Relaxed structures: ZnS0.6875Se0.0625Te0.25/Zn0.5Mg0.5S0.5Se0.5 on Zn0.875Cd0.125S(001)

Each layer is strained to the substrate's lattice, and an alloy is one quasirandom cell.

Bulk ZnS0.6875Se0.0625Te0.25, strained in its (001) plane (11 S, 1 Se, 4 Te and 16 Zn atoms), relaxed in r2SCAN+rVV10:
32
Lattice="7.6834 0 0 0 7.6834 0 0 0 11.4283" pbc="T T T"
Zn 7.682 3.848 0.657
Zn 7.664 7.673 0.694
Zn 3.834 3.842 1.002
Zn 3.852 7.681 1.035
S 1.819 3.862 2.167
S 5.856 3.858 2.163
S 1.824 7.662 2.17
S 5.861 7.664 2.17
Zn 5.919 1.908 3.444
Zn 1.753 1.922 3.467
Zn 5.843 5.775 3.522
Zn 1.829 5.76 3.56
Se 3.859 5.801 4.948
Te 3.853 1.901 4.953
S 7.661 1.886 4.955
S 7.657 5.792 4.96
Zn 7.572 3.838 6.206
Zn 7.675 7.68 6.356
Zn 4.02 3.942 6.479
Zn 3.841 7.609 6.604
Te 1.861 3.855 7.832
S 5.882 3.853 7.827
S 1.834 7.666 7.821
S 5.845 7.67 7.825
Zn 5.912 1.917 9.173
Zn 5.924 5.763 9.181
Zn 1.764 1.766 9.309
Zn 1.749 5.915 9.337
Te 3.869 1.901 10.759
S 7.648 1.896 10.757
Te 3.871 5.779 10.756
S 7.639 5.783 10.763

Bulk Zn0.5Mg0.5S0.5Se0.5, strained in its (001) plane (8 Mg, 8 S, 8 Se and 8 Zn atoms), relaxed in r2SCAN+rVV10:
32
Lattice="7.6834 0 0 0 7.6834 0 0 0 11.8196" pbc="T T T"
Mg 3.735 3.868 0.701
Mg 0.08 3.95 0.8
Zn 0.037 7.602 0.841
Mg 3.815 7.657 0.772
S 5.806 7.59 2.172
S 1.938 3.863 2.333
Se 5.722 3.912 2.25
S 1.883 7.666 2.264
Mg 5.792 1.819 3.638
Zn 1.898 1.903 3.611
Zn 1.956 5.787 3.662
Zn 5.719 5.845 3.715
Se 3.78 1.852 5.13
Se 0.016 5.781 5.137
S 3.819 5.849 5.056
Se 0.069 1.904 5.21
Mg 3.828 3.937 6.534
Zn 0.032 3.865 6.63
Zn 3.754 7.603 6.591
Zn 0.086 7.658 6.68
Se 5.737 7.663 8.011
Se 5.795 3.859 8.092
S 1.944 7.6 8.078
Se 1.904 3.9 8.165
Mg 1.951 1.815 9.592
Mg 5.708 1.894 9.647
Zn 1.913 5.842 9.624
Mg 5.796 5.79 9.697
S 3.771 5.79 11.042
S 3.81 1.897 11.127
S 0.096 5.848 11.111
Se 0.01 1.862 11.201

A superlattice of the two layers (12 Mg, 29 S, 14 Se, 5 Te and 36 Zn atoms), relaxed in r2SCAN:
96
Lattice="7.6834 0 0 0 7.6834 0 0 0 34.8606" pbc="T T T"
Zn 0.006 3.884 0.776
Zn 3.829 3.909 0.765
Zn 0.041 7.647 0.77
Zn 3.803 7.623 0.772
S 5.777 7.647 2.048
S 1.904 3.885 2.133
S 5.771 3.876 2.102
S 1.906 7.645 2.148
Zn 1.804 1.929 3.422
Zn 5.863 1.888 3.35
Zn 1.871 5.758 3.546
Zn 5.8 5.796 3.468
S 7.647 1.886 4.848
Te 3.865 1.9 4.948
S 7.647 5.796 4.885
Se 3.869 5.807 4.957
Zn 7.568 3.832 6.141
Zn 7.671 0.006 6.294
Zn 4.023 3.94 6.471
Zn 3.84 7.615 6.603
Te 1.846 3.849 7.799
S 5.894 3.855 7.798
S 1.821 7.67 7.796
S 5.856 7.67 7.801
Zn 5.909 1.92 9.145
Zn 5.923 5.762 9.168
Zn 1.761 1.765 9.297
Zn 1.748 5.91 9.312
Te 3.873 1.904 10.747
S 7.638 1.895 10.738
Te 3.87 5.772 10.75
S 7.638 5.785 10.747
Zn 7.678 3.846 12.068
Zn 7.638 7.675 12.111
Zn 3.84 3.836 12.444
Zn 3.881 7.682 12.456
S 1.802 3.848 13.583
S 5.875 3.853 13.605
S 1.819 7.667 13.554
S 5.872 7.667 13.641
Zn 1.73 1.895 14.883
Zn 5.955 1.923 14.934
Zn 1.809 5.778 14.935
Zn 5.873 5.756 14.993
Se 3.819 5.768 16.315
Te 3.826 1.922 16.354
S 0.025 5.805 16.44
S 0.018 1.856 16.471
Mg 0.063 3.848 17.876
Zn 0.02 7.652 17.887
Mg 3.762 3.964 18.061
Mg 3.827 7.567 18.077
S 5.863 7.607 19.37
S 1.819 7.672 19.433
S 1.864 3.874 19.527
Se 5.802 3.907 19.484
Zn 1.877 1.907 20.803
Mg 5.798 1.813 20.863
Zn 1.909 5.803 20.858
Zn 5.763 5.861 20.92
S 3.817 5.858 22.223
Se 3.765 1.859 22.324
Se 0.067 1.906 22.434
Se 0.017 5.789 22.383
Mg 3.82 3.955 23.724
Zn 3.747 7.603 23.786
Zn 0.024 3.861 23.86
Zn 0.079 7.67 23.915
Se 5.722 7.664 25.229
Se 5.775 3.863 25.306
S 1.948 7.602 25.295
Se 1.91 3.902 25.378
Mg 1.958 1.818 26.801
Zn 1.91 5.842 26.846
Mg 5.717 1.898 26.861
Mg 5.793 5.791 26.918
S 3.816 1.889 28.334
S 0.09 5.85 28.338
S 3.771 5.788 28.261
Se 0.018 1.851 28.42
Mg 3.741 3.857 29.724
Mg 0.09 3.942 29.833
Mg 3.816 7.656 29.808
Zn 0.035 7.599 29.913
S 5.786 7.589 31.234
Se 5.721 3.91 31.262
S 1.907 7.663 31.327
S 1.955 3.86 31.36
Mg 5.771 1.841 32.674
Zn 1.92 1.917 32.668
Zn 1.995 5.766 32.723
Zn 5.677 5.815 32.761
Se 0.007 5.768 34.122
Se 0.054 1.922 34.214
Se 3.794 1.913 34.22
S 3.825 5.777 34.185
